Relaxed structures from a DFT study of B on Si's site next to Hf on Si's site in Si3N4 (P63/m)

They can include metastable forms, forms that only their symmetry keeps from distorting, and reference structures, such as a clean host or a free molecule. Many lattices were held, and may come from another functional. Learned potentials proposed many of the starting structures, and made any amorphous part.

A supercell with the defect (1 B, 1 Hf, 48 N and 34 Si atoms, net moment 1 μB), relaxed in r2SCAN:
84
Lattice="3.8027 -6.5865 -5.8122 3.8027 6.5865 -5.8122 7.6055 0 5.8122" pbc="T T T"
N 6.272 -1.958 -9.476
N 6.584 2.15 -9.522
Si 10.012 -1.145 -8.079
Si 7.381 2.609 -8.079
Si 5.406 -1.538 -8.021
N 6.458 2.071 -6.78
N 10.02 -0.221 -6.593
Si 5.086 1.094 -6.6
Si 9.829 1.507 -6.56
Si 7.814 -2.662 -6.549
N 6.234 -1.947 -6.548
N 5.193 -4.567 -5.1
Si 3.602 -3.909 -5.118
N 3.804 -2.192 -5.057
N 8.615 -2.155 -5.09
N 11.424 -2.183 -5.108
Si 5.397 -1.515 -5.085
Si 13.016 -1.507 -5.1
Si 10.03 -1.147 -5.113
N 5.194 0.213 -5.085
N 12.799 0.21 -5.113
N 9.031 1.945 -5.102
Hf 7.184 2.818 -5.101
N 5.012 4.342 -5.094
N 7.576 4.814 -5.089
B 6.19 5.569 -5.091
Si 6.017 -5.089 -3.671
Si 12.771 1.149 -3.661
Si 4.066 3.907 -3.665
N 6.133 6.362 -3.741
N 7.601 -4.374 -3.637
N 10.391 -4.352 -3.597
Si 7.809 -2.654 -3.629
N 6.215 -1.952 -3.613
N 2.409 -0.221 -3.584
N 10.004 -0.214 -3.641
Si 5.095 1.102 -3.576
Si 9.819 1.51 -3.64
N 3.771 2.195 -3.643
N 11.407 2.205 -3.623
N 6.461 2.094 -3.405
N 7.617 4.385 -2.292
N 5.184 -4.634 -2.211
Si 11.213 -3.907 -2.162
N 8.62 -2.155 -2.174
N 11.421 -2.202 -2.171
Si 10.04 -1.154 -2.179
N 12.728 0.159 -2.24
N 8.974 1.96 -2.173
N 4.824 4.41 -2.19
Si 9.22 5.087 -2.188
N 3.783 -2.249 -2.071
Si 5.375 -1.539 -2.147
Si 2.403 -1.157 -2.097
N 5.119 0.165 -2.118
Si 7.39 2.66 -2.116
Si 8.985 -5.419 -0.738
N 7.611 -4.377 -0.749
N 10.388 -4.403 -0.737
Si 7.821 -2.665 -0.721
N 6.232 -1.948 -0.7
N 10.01 -0.209 -0.71
Si 5.193 1.202 -0.72
Si 2.213 1.494 -0.708
Si 9.793 1.515 -0.712
N 3.798 2.207 -0.735
N 6.587 2.226 -0.677
N 11.371 2.197 -0.713
Si 11.663 3.908 -0.707
N 10.063 4.632 -0.73
N 2.325 -0.229 -0.63
N 8.625 -2.167 0.733
Si 5.469 -1.357 0.735
N 5.352 0.33 0.744
N 8.957 1.945 0.747
Si 10.028 -1.153 0.755
Si 7.398 2.691 0.763
Si 7.819 -2.672 2.183
N 6.239 -1.939 2.168
Si 5.201 1.215 2.198
Si 9.801 1.508 2.196
N 8.619 -2.179 3.633
N 5.213 0.22 3.622
N 8.981 1.956 3.649

A supercell with the defect (1 B, 1 Hf, 48 N and 34 Si atoms, net moment 1 μB), relaxed in HSE06:
84
Lattice="3.8027 -6.5865 -5.8122 3.8027 6.5865 -5.8122 7.6055 0 5.8122" pbc="T T T"
N 6.271 -1.961 -9.477
N 6.582 2.154 -9.519
Si 10.012 -1.145 -8.083
Si 7.38 2.611 -8.076
Si 5.406 -1.54 -8.021
N 6.458 2.07 -6.774
N 10.022 -0.221 -6.595
Si 5.084 1.093 -6.598
Si 9.831 1.506 -6.561
Si 7.815 -2.664 -6.548
N 6.234 -1.949 -6.548
N 5.191 -4.567 -5.098
Si 3.6 -3.908 -5.117
N 3.803 -2.192 -5.055
N 8.616 -2.157 -5.089
N 11.424 -2.183 -5.111
Si 5.396 -1.518 -5.085
Si 13.015 -1.508 -5.101
Si 10.031 -1.147 -5.115
N 5.191 0.21 -5.084
N 12.802 0.209 -5.111
N 9.032 1.943 -5.102
Hf 7.191 2.811 -5.102
N 5.011 4.351 -5.094
N 7.573 4.818 -5.089
B 6.174 5.572 -5.091
Si 6.015 -5.089 -3.67
Si 12.772 1.149 -3.658
Si 4.066 3.908 -3.664
N 6.131 6.362 -3.743
N 7.599 -4.375 -3.636
N 10.391 -4.352 -3.598
Si 7.809 -2.656 -3.628
N 6.215 -1.953 -3.613
N 2.411 -0.22 -3.583
N 10.005 -0.214 -3.642
Si 5.093 1.099 -3.577
Si 9.821 1.51 -3.639
N 3.772 2.196 -3.645
N 11.408 2.204 -3.622
N 6.462 2.092 -3.413
N 7.616 4.384 -2.309
N 5.183 -4.633 -2.209
Si 11.213 -3.907 -2.163
N 8.621 -2.155 -2.174
N 11.421 -2.203 -2.171
Si 10.042 -1.154 -2.18
N 12.729 0.158 -2.238
N 8.974 1.961 -2.173
N 4.824 4.409 -2.189
Si 9.217 5.084 -2.19
N 3.783 -2.249 -2.056
Si 5.374 -1.54 -2.147
Si 2.404 -1.155 -2.094
N 5.122 0.165 -2.119
Si 7.389 2.661 -2.121
Si 8.986 -5.421 -0.737
N 7.612 -4.377 -0.748
N 10.387 -4.403 -0.737
Si 7.824 -2.666 -0.721
N 6.233 -1.948 -0.701
N 10.011 -0.207 -0.711
Si 5.192 1.204 -0.722
Si 2.212 1.493 -0.707
Si 9.793 1.517 -0.711
N 3.796 2.205 -0.735
N 6.587 2.226 -0.681
N 11.372 2.198 -0.711
Si 11.664 3.91 -0.708
N 10.06 4.63 -0.732
N 2.321 -0.23 -0.627
N 8.626 -2.166 0.734
Si 5.479 -1.352 0.734
N 5.356 0.333 0.743
N 8.957 1.946 0.748
Si 10.031 -1.151 0.755
Si 7.397 2.692 0.762
Si 7.822 -2.673 2.183
N 6.24 -1.94 2.166
Si 5.2 1.216 2.199
Si 9.801 1.51 2.197
N 8.619 -2.178 3.633
N 5.214 0.219 3.622
N 8.982 1.957 3.65

A supercell with the defect (1 B, 1 Hf, 48 N and 34 Si atoms, net moment 1 μB), relaxed in PBEsol:
84
Lattice="3.8027 -6.5865 -5.8122 3.8027 6.5865 -5.8122 7.6055 0 5.8122" pbc="T T T"
N 6.287 -1.966 -9.477
N 6.569 2.144 -9.527
Si 10.026 -1.13 -8.077
Si 7.366 2.611 -8.085
Si 5.416 -1.552 -8.022
N 6.443 2.074 -6.783
N 10.022 -0.203 -6.591
Si 5.076 1.082 -6.598
Si 9.815 1.527 -6.556
Si 7.833 -2.666 -6.548
N 6.246 -1.957 -6.549
N 5.187 -4.556 -5.101
Si 3.587 -3.908 -5.121
N 3.805 -2.192 -5.059
N 8.631 -2.155 -5.089
N 11.425 -2.182 -5.106
Si 5.407 -1.53 -5.086
Si 13.023 -1.521 -5.099
Si 10.04 -1.132 -5.113
N 5.192 0.199 -5.085
N 12.788 0.197 -5.113
N 9.007 1.968 -5.102
Hf 7.156 2.837 -5.101
N 5.039 4.346 -5.094
N 7.567 4.809 -5.088
B 6.206 5.557 -5.09
Si 6.012 -5.083 -3.673
Si 12.758 1.138 -3.661
Si 4.087 3.907 -3.667
N 6.136 6.366 -3.749
N 7.6 -4.377 -3.638
N 10.374 -4.352 -3.595
Si 7.827 -2.658 -3.629
N 6.228 -1.962 -3.614
N 2.421 -0.206 -3.583
N 10.005 -0.197 -3.642
Si 5.087 1.088 -3.577
Si 9.805 1.531 -3.642
N 3.774 2.199 -3.646
N 11.403 2.207 -3.622
N 6.448 2.096 -3.403
N 7.618 4.388 -2.272
N 5.175 -4.627 -2.215
Si 11.197 -3.906 -2.161
N 8.635 -2.151 -2.173
N 11.423 -2.203 -2.171
Si 10.052 -1.138 -2.18
N 12.721 0.145 -2.24
N 8.965 1.974 -2.171
N 4.841 4.414 -2.189
Si 9.227 5.071 -2.185
N 3.785 -2.252 -2.09
Si 5.382 -1.558 -2.148
Si 2.421 -1.145 -2.098
N 5.109 0.148 -2.118
Si 7.375 2.667 -2.113
Si 8.97 -5.432 -0.738
N 7.607 -4.374 -0.748
N 10.371 -4.408 -0.737
Si 7.833 -2.663 -0.72
N 6.236 -1.963 -0.699
N 10.02 -0.193 -0.711
Si 5.188 1.185 -0.72
Si 2.21 1.5 -0.708
Si 9.788 1.533 -0.711
N 3.798 2.203 -0.738
N 6.571 2.226 -0.674
N 11.373 2.201 -0.709
Si 11.685 3.909 -0.706
N 10.078 4.626 -0.727
N 2.329 -0.227 -0.621
N 8.638 -2.161 0.733
Si 5.447 -1.385 0.736
N 5.359 0.314 0.743
N 8.948 1.955 0.748
Si 10.039 -1.138 0.754
Si 7.381 2.693 0.766
Si 7.831 -2.67 2.182
N 6.244 -1.953 2.168
Si 5.193 1.198 2.196
Si 9.798 1.524 2.196
N 8.634 -2.172 3.631
N 5.204 0.206 3.622
N 8.973 1.963 3.651

A supercell with the defect (1 B, 1 Hf, 48 N and 34 Si atoms, net moment 1 μB), relaxed in RPBE:
84
Lattice="3.8027 -6.5865 -5.8122 3.8027 6.5865 -5.8122 7.6055 0 5.8122" pbc="T T T"
N 6.287 -1.96 -9.477
N 6.574 2.139 -9.527
Si 10.021 -1.131 -8.078
Si 7.369 2.606 -8.085
Si 5.415 -1.55 -8.022
N 6.454 2.056 -6.784
N 10.019 -0.206 -6.592
Si 5.078 1.08 -6.599
Si 9.818 1.524 -6.556
Si 7.83 -2.665 -6.548
N 6.247 -1.951 -6.549
N 5.188 -4.555 -5.101
Si 3.589 -3.909 -5.12
N 3.805 -2.192 -5.056
N 8.626 -2.15 -5.089
N 11.425 -2.182 -5.108
Si 5.406 -1.527 -5.086
Si 13.023 -1.517 -5.1
Si 10.038 -1.133 -5.113
N 5.195 0.201 -5.085
N 12.793 0.199 -5.114
N 9.012 1.961 -5.102
Hf 7.159 2.836 -5.101
N 5.033 4.347 -5.094
N 7.571 4.821 -5.089
B 6.197 5.565 -5.09
Si 6.012 -5.081 -3.672
Si 12.76 1.138 -3.661
Si 4.083 3.908 -3.666
N 6.125 6.368 -3.746
N 7.601 -4.377 -3.639
N 10.378 -4.351 -3.594
Si 7.824 -2.656 -3.629
N 6.228 -1.957 -3.612
N 2.415 -0.209 -3.583
N 10.001 -0.2 -3.642
Si 5.088 1.087 -3.576
Si 9.808 1.527 -3.642
N 3.773 2.198 -3.646
N 11.404 2.207 -3.622
N 6.457 2.08 -3.401
N 7.617 4.387 -2.282
N 5.177 -4.628 -2.213
Si 11.201 -3.907 -2.161
N 11.423 -2.203 -2.17
N 8.63 -2.147 -2.174
Si 10.05 -1.14 -2.18
N 12.719 0.146 -2.242
N 8.966 1.969 -2.171
N 4.836 4.415 -2.189
Si 9.227 5.073 -2.187
N 3.782 -2.254 -2.081
Si 5.38 -1.556 -2.147
Si 2.416 -1.146 -2.098
N 5.107 0.148 -2.116
Si 7.378 2.664 -2.113
Si 8.974 -5.431 -0.739
N 7.609 -4.375 -0.749
N 10.377 -4.411 -0.737
Si 7.832 -2.663 -0.72
N 6.237 -1.96 -0.699
N 10.015 -0.196 -0.711
Si 5.19 1.188 -0.72
Si 2.209 1.5 -0.708
Si 9.788 1.529 -0.711
N 3.798 2.203 -0.737
N 6.574 2.227 -0.675
N 11.373 2.2 -0.709
Si 11.68 3.91 -0.706
N 10.078 4.631 -0.728
N 2.317 -0.225 -0.624
N 8.635 -2.159 0.733
Si 5.457 -1.376 0.736
N 5.373 0.319 0.744
N 8.947 1.948 0.748
Si 10.037 -1.14 0.755
Si 7.385 2.692 0.766
Si 7.829 -2.67 2.182
N 6.245 -1.95 2.168
Si 5.197 1.201 2.197
Si 9.797 1.52 2.196
N 8.629 -2.171 3.631
N 5.209 0.208 3.621
N 8.974 1.96 3.65
